Relaxed structures from a DFT study of these cases:
- Si2Cl6 adsorbed on amorphous Si3N4 with 4.3 NH2 and 4.3 NH per nm²
- the reaction N-H* + Si2Cl6 → N-Si(SiCl3)Cl2* + HCl on amorphous Si3N4 with 4.3 NH2 and 4.3 NH per nm²
- the reaction N-H* + Si2Cl6 → N-SiCl3* + SiHCl3 on amorphous Si3N4 with 4.3 NH2 and 4.3 NH per nm²

They can include metastable forms and reference structures, such as a clean host or a free molecule. Learned potentials proposed many of the starting structures, and made any amorphous part.

A slab (Cl6H28N46Si33), relaxed in r2SCAN+rVV10 with the first 39 atoms held:
113
Lattice="10.7284 0 0 0.5929 10.8538 0 0 0 30" pbc="T T F"
H 2.188 4.547 6
H 5.754 2.33 6.18
H 10.494 4.26 6.169
H 3.997 7.335 6.398
H 6.981 8.052 6.418
H 3.483 2.948 6.589
H 6.258 10.457 6.727
H 5.228 4.858 6.786
Si 1.007 4.578 6.898
H 1.956 8.568 7.009
H 10.335 1.802 7.178
N 3.734 6.919 7.282
Si 5.192 1.868 7.478
N 3.711 2.662 7.536
N 8.811 6.255 7.483
H 2.967 10.382 7.474
N 5.474 0.144 7.553
H 8.732 0.884 7.606
H 11.187 8.916 7.608
N 0.959 6.191 7.706
Si 7.428 7.49 7.714
N 8.138 0.096 7.828
Si 4.791 5.75 7.882
Si 2.231 7.385 7.867
N 10.335 8.554 8.019
N 1.193 3.546 8.276
Si 10.277 6.88 8.401
N 3.258 10.443 8.433
Si 10.619 2.415 8.501
N 6.178 6.616 8.522
Si 6.696 0.455 8.708
N 6.376 2.136 8.84
Si 2.89 3.427 8.774
Si 9.291 9.658 8.783
Si 8.696 4.95 8.914
N 7.897 8.588 8.904
N 9.094 3.269 8.985
N 3.942 4.813 9.137
N 2.371 7.853 9.543
Si 2.264 0.796 9.613
N 0.54 1.139 9.568
Si 3.483 9.261 9.636
Si 7.5 3.029 9.836
N 9.802 5.962 9.781
N 7.273 4.739 9.889
N 3.086 2.257 9.988
N 4.979 8.638 10.013
Si 6.642 8.914 10.043
Si 6.426 6.201 10.217
N 7.104 10.53 10.344
N 9.645 10.515 10.319
Si 3.922 5.099 10.825
N 3.419 10.567 10.816
Si 10.53 0.247 10.893
Si 1.958 7.071 11.109
N 7.044 7.585 11.094
N 5.012 6.288 11.244
N 2.298 5.345 11.291
Si 10.02 5.749 11.439
N 7.806 2.459 11.455
Si 8.421 10.335 11.514
Si 3.68 2.447 11.602
N 4.642 3.797 11.593
Si 4.706 7.944 11.625
N 0.972 9.665 11.605
N 10.511 4.112 11.803
N 11.099 7.049 11.759
N 3.036 7.99 12.147
N 4.755 1.269 12.228
N 10.496 1.346 12.279
Si 9.435 2.769 12.273
Si 4.396 10.708 12.257
Si 1.433 4.243 12.364
Si 10.622 8.574 12.43
N 8.943 8.861 12.379
N 2.223 2.695 12.537
H 5.111 3.997 12.474
N 8.704 6.011 12.494
Si 6.466 1.781 12.551
Si 7.903 7.505 12.561
N 5.274 9.281 12.589
N 7.41 0.401 12.9
Si 2.138 9.347 12.855
Si 1.31 1.38 13.149
H 8.569 5.327 13.227
N 2.942 10.832 13.33
H 5.618 9.106 13.525
H 7.875 10.692 13.728
N 6.211 2.912 13.796
N 9.07 3.209 13.91
N 0.842 8.819 13.859
N 1.32 4.759 14.025
N 7.036 7.574 14.04
H 6.97 3.473 14.148
H 0.906 5.671 14.179
H 9.788 3.755 14.37
H 6.551 6.765 14.399
H 8.652 2.539 14.542
H 5.477 2.737 14.471
H 2.186 4.703 14.553
H 0.885 8.329 14.737
H 7.374 8.147 14.798
N 0.885 1.824 14.886
H 0.919 2.86 14.907
H 10.651 1.533 15.064
Cl 3.479 2.683 15.709
Cl 3.665 8.483 15.77
Cl 5.997 10.745 15.757
Si 1.906 1.19 16.312
Si 4.122 10.341 16.542
Cl 0.962 10.507 16.681
Cl 1.41 2.288 17.989
Cl 4.38 10.102 18.552

A slab (Cl6H28N46Si33), relaxed in r2SCAN+rVV10 with the first 39 atoms held:
113
Lattice="10.7284 0 0 0.5929 10.8538 0 0 0 30" pbc="T T F"
H 2.188 4.547 6
H 5.754 2.33 6.18
H 10.494 4.26 6.169
H 3.997 7.335 6.398
H 6.981 8.052 6.418
H 3.483 2.948 6.589
H 6.258 10.457 6.727
H 5.228 4.858 6.786
Si 1.007 4.578 6.898
H 1.956 8.568 7.009
H 10.335 1.802 7.178
N 3.734 6.919 7.282
Si 5.192 1.868 7.478
N 3.711 2.662 7.536
N 8.811 6.255 7.483
H 2.967 10.382 7.474
N 5.474 0.144 7.553
H 8.732 0.884 7.606
H 11.187 8.916 7.608
N 0.959 6.191 7.706
Si 7.428 7.49 7.714
N 8.138 0.096 7.828
Si 4.791 5.75 7.882
Si 2.231 7.385 7.867
N 10.335 8.554 8.019
N 1.193 3.546 8.276
Si 10.277 6.88 8.401
N 3.258 10.443 8.433
Si 10.619 2.415 8.501
N 6.178 6.616 8.522
Si 6.696 0.455 8.708
N 6.376 2.136 8.84
Si 2.89 3.427 8.774
Si 9.291 9.658 8.783
Si 8.696 4.95 8.914
N 7.897 8.588 8.904
N 9.094 3.269 8.985
N 3.942 4.813 9.137
N 2.371 7.853 9.543
Si 2.254 0.79 9.621
N 0.534 1.136 9.567
Si 3.488 9.259 9.628
Si 7.492 3.032 9.844
N 9.802 5.952 9.787
N 7.274 4.745 9.888
N 3.077 2.252 9.99
N 4.984 8.634 9.995
Si 6.641 8.924 10.04
Si 6.428 6.203 10.22
N 7.103 10.537 10.341
N 9.649 10.51 10.323
Si 3.928 5.09 10.822
N 3.396 10.544 10.825
Si 10.507 0.3 10.915
Si 1.971 7.051 11.073
N 7.015 7.606 11.122
N 5.014 6.281 11.242
N 2.304 5.341 11.275
N 7.775 2.475 11.466
Si 10.026 5.752 11.456
Si 8.413 10.346 11.516
Si 3.647 2.452 11.615
N 4.643 3.785 11.588
Si 4.729 7.943 11.611
N 11.101 7.089 11.679
N 0.929 9.723 11.698
N 10.518 4.136 11.882
N 3.039 7.983 12.102
N 4.725 1.269 12.238
N 10.47 1.383 12.275
Si 9.412 2.789 12.307
Si 4.368 10.713 12.285
Si 1.456 4.284 12.415
Si 10.605 8.564 12.364
N 8.955 8.868 12.369
H 5.099 3.995 12.473
N 8.712 6.038 12.511
Si 6.434 1.78 12.553
N 2.224 2.713 12.566
Si 7.904 7.523 12.577
N 5.233 9.279 12.605
Si 2.201 9.359 12.776
N 7.342 0.377 12.886
Si 1.258 1.44 13.244
H 8.643 5.389 13.287
N 2.903 10.83 13.332
H 5.753 9.124 13.465
N 6.165 2.883 13.829
H 8.011 10.761 13.776
N 8.972 3.18 13.938
N 1.472 5.178 13.89
H 1.283 7.494 13.903
N 0.977 8.482 13.882
N 7.071 7.701 14.07
H 6.919 3.437 14.206
H 2.367 5.542 14.199
H 8.552 2.401 14.436
H 6.464 6.967 14.409
H 5.423 2.698 14.486
H 9.818 3.395 14.459
H 1.005 4.782 14.696
N 0.802 1.974 14.805
H 7.64 8.046 14.835
H 10.806 1.444 15.276
Cl 9.938 10.269 15.33
H 1.573 2.104 15.45
Si 0.859 8.809 15.671
Cl 2.847 7.658 15.816
Cl 10.399 7.306 16.451
Cl 3.111 0.045 16.829
Si 1.88 10.122 17.365
Cl 0.175 0.874 18.009
Cl 2.127 8.927 18.997

A slab (Cl6H28N46Si33), relaxed in r2SCAN+rVV10 with the first 39 atoms held:
113
Lattice="10.7284 0 0 0.5929 10.8538 0 0 0 30" pbc="T T F"
H 2.188 4.547 6
H 5.754 2.33 6.18
H 10.494 4.26 6.169
H 3.997 7.335 6.398
H 6.981 8.052 6.418
H 3.483 2.948 6.589
H 6.258 10.457 6.727
H 5.228 4.858 6.786
Si 1.007 4.578 6.898
H 1.956 8.568 7.009
H 10.335 1.802 7.178
N 3.734 6.919 7.282
Si 5.192 1.868 7.478
N 3.711 2.662 7.536
N 8.811 6.255 7.483
H 2.967 10.382 7.474
N 5.474 0.144 7.553
H 8.732 0.884 7.606
H 11.187 8.916 7.608
N 0.959 6.191 7.706
Si 7.428 7.49 7.714
N 8.138 0.096 7.828
Si 4.791 5.75 7.882
Si 2.231 7.385 7.867
N 10.335 8.554 8.019
N 1.193 3.546 8.276
Si 10.277 6.88 8.401
N 3.258 10.443 8.433
Si 10.619 2.415 8.501
N 6.178 6.616 8.522
Si 6.696 0.455 8.708
N 6.376 2.136 8.84
Si 2.89 3.427 8.774
Si 9.291 9.658 8.783
Si 8.696 4.95 8.914
N 7.897 8.588 8.904
N 9.094 3.269 8.985
N 3.942 4.813 9.137
N 2.371 7.853 9.543
Si 2.261 0.795 9.616
N 0.539 1.139 9.564
Si 3.485 9.26 9.629
Si 7.496 3.029 9.836
N 9.803 5.96 9.787
N 7.273 4.74 9.89
N 3.078 2.263 9.997
N 4.979 8.624 10.001
Si 6.638 8.916 10.04
Si 6.426 6.2 10.217
N 7.102 10.53 10.343
N 9.645 10.518 10.315
Si 3.915 5.103 10.819
N 3.424 10.559 10.807
Si 10.524 0.268 10.901
Si 1.961 7.073 11.102
N 7.038 7.589 11.101
N 2.293 5.35 11.269
N 5.013 6.283 11.251
Si 10.037 5.742 11.45
N 7.784 2.459 11.455
Si 8.424 10.332 11.509
Si 3.652 2.449 11.62
N 4.635 3.796 11.6
Si 4.7 7.945 11.619
N 0.963 9.682 11.613
N 10.532 4.111 11.827
N 11.107 7.056 11.76
N 3.032 7.996 12.143
N 4.74 1.268 12.227
N 10.479 1.357 12.273
Si 9.431 2.775 12.276
Si 4.376 10.706 12.26
Si 1.466 4.264 12.395
Si 10.635 8.577 12.426
N 8.958 8.861 12.377
Si 6.448 1.762 12.535
H 5.045 4.082 12.478
N 8.72 6.016 12.508
Si 7.92 7.506 12.548
N 2.227 2.698 12.581
N 5.259 9.279 12.589
Si 2.143 9.369 12.842
N 7.382 0.384 12.891
Si 1.268 1.404 13.229
H 8.604 5.323 13.241
N 2.941 10.835 13.314
H 5.769 9.124 13.452
H 7.884 10.691 13.735
N 6.21 2.772 13.916
N 8.987 3.228 13.891
N 0.858 8.817 13.878
N 1.608 4.985 13.954
H 1.312 5.946 14.047
N 7.045 7.642 14.042
H 6.819 3.564 14.071
H 5.252 2.956 14.173
H 6.435 6.879 14.308
H 8.481 2.525 14.419
H 9.823 3.445 14.425
H 0.957 8.164 14.642
H 1.296 4.427 14.738
N 0.789 1.858 14.829
H 7.616 7.891 14.84
H 10.736 1.323 15.19
H 1.549 1.787 15.497
Cl 4.605 0.325 15.748
Cl 4.057 4.105 16.129
Cl 7.885 0.687 16.362
Cl 7.313 4.538 16.675
Si 5.994 1.149 16.983
Si 5.661 3.474 17.221
Cl 5.76 0.304 18.827
Cl 5.283 3.872 19.183

A slab (Cl6H28N46Si33), relaxed in r2SCAN+rVV10 with the first 39 atoms held:
113
Lattice="10.7284 0 0 0.5929 10.8538 0 0 0 30" pbc="T T F"
H 2.188 4.547 6
H 5.754 2.33 6.18
H 10.494 4.26 6.169
H 3.997 7.335 6.398
H 6.981 8.052 6.418
H 3.483 2.948 6.589
H 6.258 10.457 6.727
H 5.228 4.858 6.786
Si 1.007 4.578 6.898
H 1.956 8.568 7.009
H 10.335 1.802 7.178
N 3.734 6.919 7.282
Si 5.192 1.868 7.478
N 3.711 2.662 7.536
N 8.811 6.255 7.483
H 2.967 10.382 7.474
N 5.474 0.144 7.553
H 8.732 0.884 7.606
H 11.187 8.916 7.608
N 0.959 6.191 7.706
Si 7.428 7.49 7.714
N 8.138 0.096 7.828
Si 4.791 5.75 7.882
Si 2.231 7.385 7.867
N 10.335 8.554 8.019
N 1.193 3.546 8.276
Si 10.277 6.88 8.401
N 3.258 10.443 8.433
Si 10.619 2.415 8.501
N 6.178 6.616 8.522
Si 6.696 0.455 8.708
N 6.376 2.136 8.84
Si 2.89 3.427 8.774
Si 9.291 9.658 8.783
Si 8.696 4.95 8.914
N 7.897 8.588 8.904
N 9.094 3.269 8.985
N 3.942 4.813 9.137
N 2.371 7.853 9.543
Si 2.26 0.795 9.615
N 0.538 1.138 9.562
Si 3.486 9.26 9.627
Si 7.496 3.029 9.838
N 9.802 5.96 9.788
N 7.274 4.741 9.892
N 3.076 2.26 9.997
N 4.979 8.625 9.998
Si 6.638 8.916 10.039
Si 6.425 6.199 10.216
N 7.1 10.53 10.343
N 9.643 10.52 10.316
Si 3.917 5.098 10.823
N 3.425 10.558 10.806
Si 10.523 0.269 10.898
Si 1.962 7.068 11.1
N 7.039 7.589 11.099
N 5.013 6.284 11.248
N 2.29 5.347 11.266
N 7.788 2.461 11.459
Si 10.038 5.742 11.45
Si 8.421 10.341 11.51
Si 3.65 2.449 11.621
N 4.63 3.793 11.597
Si 4.699 7.943 11.613
N 0.964 9.684 11.612
N 10.529 4.113 11.832
N 11.108 7.056 11.758
N 3.033 7.993 12.14
N 4.739 1.27 12.241
N 10.478 1.354 12.272
Si 9.435 2.775 12.276
Si 4.379 10.705 12.256
Si 1.468 4.263 12.398
Si 10.636 8.576 12.419
N 8.959 8.867 12.378
Si 6.446 1.78 12.54
H 5.077 4.021 12.479
N 8.727 6.025 12.515
Si 7.92 7.511 12.545
N 2.221 2.694 12.58
N 5.261 9.277 12.583
Si 2.146 9.367 12.835
N 7.376 0.392 12.896
Si 1.268 1.398 13.227
H 8.585 5.327 13.237
N 2.944 10.832 13.313
H 5.768 9.121 13.447
H 7.829 10.67 13.714
N 6.191 2.876 13.828
N 9.008 3.194 13.912
N 0.862 8.809 13.875
N 1.613 4.975 13.957
N 7.041 7.65 14.039
H 1.288 5.923 14.076
H 6.932 3.453 14.195
H 6.393 6.907 14.272
H 8.582 2.427 14.422
H 5.397 2.765 14.436
H 9.852 3.438 14.422
H 0.976 8.131 14.615
H 1.374 4.396 14.75
N 0.791 1.826 14.837
H 7.627 7.828 14.845
H 10.726 1.296 15.177
H 1.545 1.708 15.504
Cl 5.23 10.849 15.789
Cl 9.447 10.167 15.907
Cl 7.848 2.193 17.22
Si 7.826 0.168 17.443
Si 6.217 10.263 17.465
Cl 6.24 8.227 17.571
Cl 4.682 0.162 19.104
Cl 9.301 10.525 19.208

A slab (Cl6H28N46Si33), relaxed in r2SCAN+rVV10 with the first 39 atoms held:
113
Lattice="10.7284 0 0 0.5929 10.8538 0 0 0 30" pbc="T T F"
H 2.188 4.547 6
H 5.754 2.33 6.18
H 10.494 4.26 6.169
H 3.997 7.335 6.398
H 6.981 8.052 6.418
H 3.483 2.948 6.589
H 6.258 10.457 6.727
H 5.228 4.858 6.786
Si 1.007 4.578 6.898
H 1.956 8.568 7.009
H 10.335 1.802 7.178
N 3.734 6.919 7.282
Si 5.192 1.868 7.478
N 3.711 2.662 7.536
N 8.811 6.255 7.483
H 2.967 10.382 7.474
N 5.474 0.144 7.553
H 8.732 0.884 7.606
H 11.187 8.916 7.608
N 0.959 6.191 7.706
Si 7.428 7.49 7.714
N 8.138 0.096 7.828
Si 4.791 5.75 7.882
Si 2.231 7.385 7.867
N 10.335 8.554 8.019
N 1.193 3.546 8.276
Si 10.277 6.88 8.401
N 3.258 10.443 8.433
Si 10.619 2.415 8.501
N 6.178 6.616 8.522
Si 6.696 0.455 8.708
N 6.376 2.136 8.84
Si 2.89 3.427 8.774
Si 9.291 9.658 8.783
Si 8.696 4.95 8.914
N 7.897 8.588 8.904
N 9.094 3.269 8.985
N 3.942 4.813 9.137
N 2.371 7.853 9.543
Si 2.262 0.795 9.616
N 0.54 1.139 9.562
Si 3.485 9.261 9.628
Si 7.496 3.029 9.839
N 9.803 5.959 9.788
N 7.274 4.74 9.892
N 3.077 2.262 9.998
N 4.979 8.624 9.994
Si 6.637 8.917 10.038
Si 6.424 6.199 10.216
N 7.1 10.531 10.343
N 9.644 10.525 10.314
Si 3.916 5.099 10.822
N 3.426 10.559 10.808
Si 10.525 0.269 10.897
Si 1.961 7.07 11.099
N 7.035 7.589 11.098
N 5.011 6.283 11.247
N 2.291 5.347 11.265
N 7.787 2.46 11.46
Si 10.039 5.742 11.45
Si 8.423 10.341 11.507
Si 3.653 2.449 11.622
N 4.632 3.794 11.598
Si 4.7 7.944 11.611
N 0.965 9.682 11.605
N 10.531 4.114 11.838
N 11.108 7.056 11.76
N 3.032 7.995 12.137
N 4.74 1.269 12.24
N 10.481 1.355 12.271
Si 9.434 2.774 12.279
Si 4.378 10.705 12.262
Si 1.471 4.265 12.399
Si 10.634 8.579 12.418
N 8.958 8.866 12.366
Si 6.447 1.774 12.544
H 5.077 4.032 12.477
N 8.724 6.022 12.511
Si 7.922 7.511 12.54
N 2.225 2.697 12.584
N 5.262 9.277 12.579
Si 2.142 9.367 12.835
N 7.383 0.389 12.898
Si 1.27 1.4 13.226
H 8.588 5.328 13.237
N 2.942 10.83 13.319
H 5.797 9.124 13.427
H 7.85 10.669 13.719
N 6.193 2.843 13.854
N 9.001 3.197 13.912
N 0.852 8.822 13.872
N 1.621 4.991 13.956
N 7.054 7.66 14.038
H 1.277 5.935 14.059
H 6.896 3.478 14.196
H 6.42 6.913 14.292
H 8.553 2.439 14.417
H 5.338 2.815 14.384
H 9.848 3.42 14.427
H 0.951 8.166 14.633
H 1.364 4.419 14.749
N 0.79 1.841 14.832
H 7.644 7.863 14.835
H 10.763 1.269 15.192
H 1.559 1.77 15.489
Cl 3.813 7.882 15.51
Cl 5.551 10.777 15.761
Si 4.347 9.434 16.707
Cl 2.679 10.375 17.394
Cl 7.174 7.561 17.776
Si 5.545 8.559 18.499
Cl 4.377 7.259 19.542
Cl 6.167 10.056 19.727

A slab (Cl6H28N46Si33), relaxed in r2SCAN+rVV10 with the first 39 atoms held:
113
Lattice="10.7284 0 0 0.5929 10.8538 0 0 0 30" pbc="T T F"
H 2.188 4.547 6
H 5.754 2.33 6.18
H 10.494 4.26 6.169
H 3.997 7.335 6.398
H 6.981 8.052 6.418
H 3.483 2.948 6.589
H 6.258 10.457 6.727
H 5.228 4.858 6.786
Si 1.007 4.578 6.898
H 1.956 8.568 7.009
H 10.335 1.802 7.178
N 3.734 6.919 7.282
Si 5.192 1.868 7.478
N 3.711 2.662 7.536
N 8.811 6.255 7.483
H 2.967 10.382 7.474
N 5.474 0.144 7.553
H 8.732 0.884 7.606
H 11.187 8.916 7.608
N 0.959 6.191 7.706
Si 7.428 7.49 7.714
N 8.138 0.096 7.828
Si 4.791 5.75 7.882
Si 2.231 7.385 7.867
N 10.335 8.554 8.019
N 1.193 3.546 8.276
Si 10.277 6.88 8.401
N 3.258 10.443 8.433
Si 10.619 2.415 8.501
N 6.178 6.616 8.522
Si 6.696 0.455 8.708
N 6.376 2.136 8.84
Si 2.89 3.427 8.774
Si 9.291 9.658 8.783
Si 8.696 4.95 8.914
N 7.897 8.588 8.904
N 9.094 3.269 8.985
N 3.942 4.813 9.137
N 2.371 7.853 9.543
Si 2.26 0.794 9.617
N 0.539 1.135 9.554
Si 3.492 9.264 9.631
Si 7.493 3.032 9.844
N 9.809 5.957 9.789
N 7.277 4.745 9.894
N 3.059 2.27 10.011
N 4.982 8.625 10.002
Si 6.64 8.917 10.045
Si 6.427 6.207 10.216
N 7.102 10.532 10.341
N 9.644 10.524 10.313
Si 3.938 5.094 10.821
N 3.432 10.561 10.803
Si 10.527 0.265 10.893
Si 1.967 7.093 11.096
N 7.04 7.59 11.107
N 5.011 6.292 11.23
N 2.315 5.356 11.3
N 7.785 2.47 11.466
Si 10.028 5.763 11.454
Si 8.422 10.339 11.509
Si 3.668 2.452 11.625
N 4.664 3.785 11.579
Si 4.699 7.946 11.625
N 0.971 9.677 11.598
N 0.389 7.056 11.77
N 10.533 4.131 11.865
N 3.028 8.006 12.138
N 4.739 1.267 12.236
N 10.493 1.37 12.25
Si 9.415 2.76 12.299
Si 1.462 4.238 12.324
Si 4.378 10.707 12.263
Si 10.632 8.592 12.424
N 8.96 8.864 12.363
H 5.033 4.054 12.486
N 8.737 6.037 12.534
Si 6.445 1.778 12.559
N 2.242 2.736 12.622
Si 7.91 7.518 12.566
N 5.259 9.28 12.59
Si 2.143 9.383 12.85
N 7.378 0.387 12.891
Si 1.265 1.405 13.242
H 8.571 5.314 13.229
N 2.941 10.852 13.301
H 5.772 9.128 13.454
H 1.468 6.153 13.675
H 7.887 10.695 13.736
N 6.195 2.805 13.894
N 8.987 3.228 13.906
N 0.849 8.836 13.863
N 1.376 5.175 13.988
N 7.042 7.68 14.047
H 6.755 3.613 14.108
H 0.408 5.098 14.312
Cl 4.21 5.583 14.324
H 6.317 7.012 14.286
H 8.34 2.616 14.39
H 5.299 2.827 14.358
H 9.818 3.273 14.494
N 0.696 1.821 14.796
H 0.848 8.396 14.77
H 7.617 7.841 14.865
H 10.639 1.276 15.125
H 1.38 1.907 15.536
Si 2.406 5.066 15.544
Cl 3.831 8.507 15.968
Cl 3.326 3.297 16.154
Cl 0.567 4.618 16.685
Si 2.705 7.025 16.838
Cl 0.94 7.959 17.328
Cl 3.634 6.435 18.554

A slab (H28N46Si31), relaxed in r2SCAN+rVV10 with the first 39 atoms held:
105
Lattice="10.7284 0 0 0.5929 10.8538 0 0 0 30" pbc="T T F"
H 2.188 4.547 6
H 5.754 2.33 6.18
H 10.494 4.26 6.169
H 3.997 7.335 6.398
H 6.981 8.052 6.418
H 3.483 2.948 6.589
H 6.258 10.457 6.727
H 5.228 4.858 6.786
Si 1.007 4.578 6.898
H 1.956 8.568 7.009
H 10.335 1.802 7.178
N 3.734 6.919 7.282
Si 5.192 1.868 7.478
N 3.711 2.662 7.536
N 8.811 6.255 7.483
H 2.967 10.382 7.474
N 5.474 0.144 7.553
H 8.732 0.884 7.606
H 11.187 8.916 7.608
N 0.959 6.191 7.706
Si 7.428 7.49 7.714
N 8.138 0.096 7.828
Si 4.791 5.75 7.882
Si 2.231 7.385 7.867
N 10.335 8.554 8.019
N 1.193 3.546 8.276
Si 10.277 6.88 8.401
N 3.258 10.443 8.433
Si 10.619 2.415 8.501
N 6.178 6.616 8.522
Si 6.696 0.455 8.708
N 6.376 2.136 8.84
Si 2.89 3.427 8.774
Si 9.291 9.658 8.783
Si 8.696 4.95 8.914
N 7.897 8.588 8.904
N 9.094 3.269 8.985
N 3.942 4.813 9.137
N 2.371 7.853 9.543
Si 2.263 0.796 9.616
N 0.541 1.138 9.561
Si 3.485 9.262 9.629
Si 7.499 3.027 9.84
N 9.796 5.968 9.783
N 7.277 4.74 9.898
N 3.079 2.261 9.997
N 4.979 8.625 9.997
Si 6.638 8.918 10.039
Si 6.423 6.199 10.215
N 7.103 10.53 10.344
N 9.649 10.524 10.317
Si 3.923 5.091 10.825
N 3.428 10.559 10.807
Si 10.533 0.269 10.904
Si 1.964 7.062 11.102
N 7.034 7.589 11.097
N 5.012 6.282 11.248
N 2.299 5.338 11.285
Si 10.028 5.745 11.44
N 7.795 2.451 11.458
Si 8.428 10.34 11.508
Si 3.658 2.449 11.622
N 4.644 3.788 11.594
Si 4.7 7.944 11.612
N 0.963 9.672 11.606
N 10.509 4.111 11.789
N 11.108 7.046 11.76
N 3.034 7.985 12.144
N 4.74 1.268 12.246
N 10.507 1.353 12.278
Si 9.449 2.754 12.273
Si 4.375 10.704 12.267
Si 1.427 4.238 12.368
Si 10.636 8.571 12.42
N 8.959 8.86 12.37
Si 6.455 1.771 12.544
H 5.113 4.004 12.47
N 8.737 6.034 12.525
Si 7.915 7.513 12.542
N 2.226 2.709 12.577
N 5.263 9.276 12.583
Si 2.141 9.359 12.834
N 7.39 0.386 12.901
H 8.505 5.3 13.182
Si 1.308 1.4 13.276
N 2.94 10.812 13.316
H 5.763 9.12 13.451
H 7.862 10.666 13.723
N 6.214 2.889 13.82
N 9.064 3.206 13.913
N 0.858 8.803 13.873
N 1.294 4.839 14
N 7.024 7.637 14.031
H 0.957 5.793 14.068
H 7.025 3.352 14.209
H 6.356 6.9 14.225
H 9.84 3.73 14.306
H 8.875 2.416 14.521
H 5.483 2.699 14.489
H 2.142 4.755 14.547
H 0.969 8.126 14.614
H 7.613 7.754 14.846
N 1.028 1.752 14.922
H 0.706 2.666 15.198
H 0.673 1.02 15.518

A slab (Cl5H27N46Si33), relaxed in r2SCAN+rVV10 with the first 39 atoms held:
111
Lattice="10.7284 0 0 0.5929 10.8538 0 0 0 30" pbc="T T F"
H 2.188 4.547 6
H 5.754 2.33 6.18
H 10.494 4.26 6.169
H 3.997 7.335 6.398
H 6.981 8.052 6.418
H 3.483 2.948 6.589
H 6.258 10.457 6.727
H 5.228 4.858 6.786
Si 1.007 4.578 6.898
H 1.956 8.568 7.009
H 10.335 1.802 7.178
N 3.734 6.919 7.282
Si 5.192 1.868 7.478
N 3.711 2.662 7.536
N 8.811 6.255 7.483
H 2.967 10.382 7.474
N 5.474 0.144 7.553
H 8.732 0.884 7.606
H 11.187 8.916 7.608
N 0.959 6.191 7.706
Si 7.428 7.49 7.714
N 8.138 0.096 7.828
Si 4.791 5.75 7.882
Si 2.231 7.385 7.867
N 10.335 8.554 8.019
N 1.193 3.546 8.276
Si 10.277 6.88 8.401
N 3.258 10.443 8.433
Si 10.619 2.415 8.501
N 6.178 6.616 8.522
Si 6.696 0.455 8.708
N 6.376 2.136 8.84
Si 2.89 3.427 8.774
Si 9.291 9.658 8.783
Si 8.696 4.95 8.914
N 7.897 8.588 8.904
N 9.094 3.269 8.985
N 3.942 4.813 9.137
N 2.371 7.853 9.543
Si 2.261 0.795 9.616
N 0.539 1.134 9.555
Si 3.488 9.262 9.63
Si 7.497 3.029 9.837
N 9.802 5.964 9.787
N 7.275 4.741 9.892
N 3.066 2.268 10.008
N 4.981 8.624 9.999
Si 6.64 8.916 10.042
Si 6.425 6.201 10.216
N 7.1 10.531 10.344
N 9.642 10.518 10.315
Si 3.919 5.1 10.822
N 3.433 10.561 10.804
Si 10.525 0.265 10.892
Si 1.961 7.074 11.102
N 7.043 7.587 11.098
N 5.012 6.286 11.247
N 2.291 5.344 11.267
Si 10.029 5.751 11.447
N 7.792 2.458 11.455
Si 8.422 10.339 11.512
Si 3.651 2.452 11.633
N 4.623 3.799 11.606
Si 4.698 7.946 11.617
N 0.967 9.679 11.603
N 10.527 4.12 11.826
N 11.108 7.054 11.772
N 3.032 7.996 12.138
N 4.742 1.275 12.246
N 10.484 1.361 12.254
Si 9.431 2.77 12.277
Si 4.383 10.708 12.261
Si 1.451 4.245 12.366
Si 10.634 8.586 12.429
N 8.955 8.864 12.377
Si 6.454 1.781 12.544
H 5.107 4.019 12.471
N 8.727 6.024 12.518
N 2.221 2.71 12.611
Si 7.914 7.509 12.552
N 5.266 9.278 12.584
Si 2.147 9.372 12.839
N 7.386 0.393 12.9
Si 1.26 1.389 13.24
H 8.59 5.324 13.24
N 2.95 10.837 13.307
H 5.75 9.114 13.461
H 7.852 10.676 13.723
N 6.212 2.891 13.815
H 0.95 5.949 13.797
N 9.02 3.221 13.903
N 1.42 5.048 13.932
N 0.858 8.836 13.871
N 7.023 7.633 14.036
H 6.944 3.494 14.157
H 6.361 6.893 14.246
H 8.574 2.484 14.438
H 5.41 2.817 14.419
H 9.869 3.463 14.409
H 0.933 8.242 14.682
N 0.702 1.741 14.826
H 7.6 7.781 14.854
H 10.607 1.212 15.085
Si 2.255 5.093 15.387
Cl 3.556 6.699 15.514
H 1.393 1.634 15.556
Cl 3.367 3.425 15.816
Cl 10.109 6.842 16.436
Si 0.719 5.428 17.115
Cl 10.385 3.74 17.551
Cl 1.571 6.122 18.83
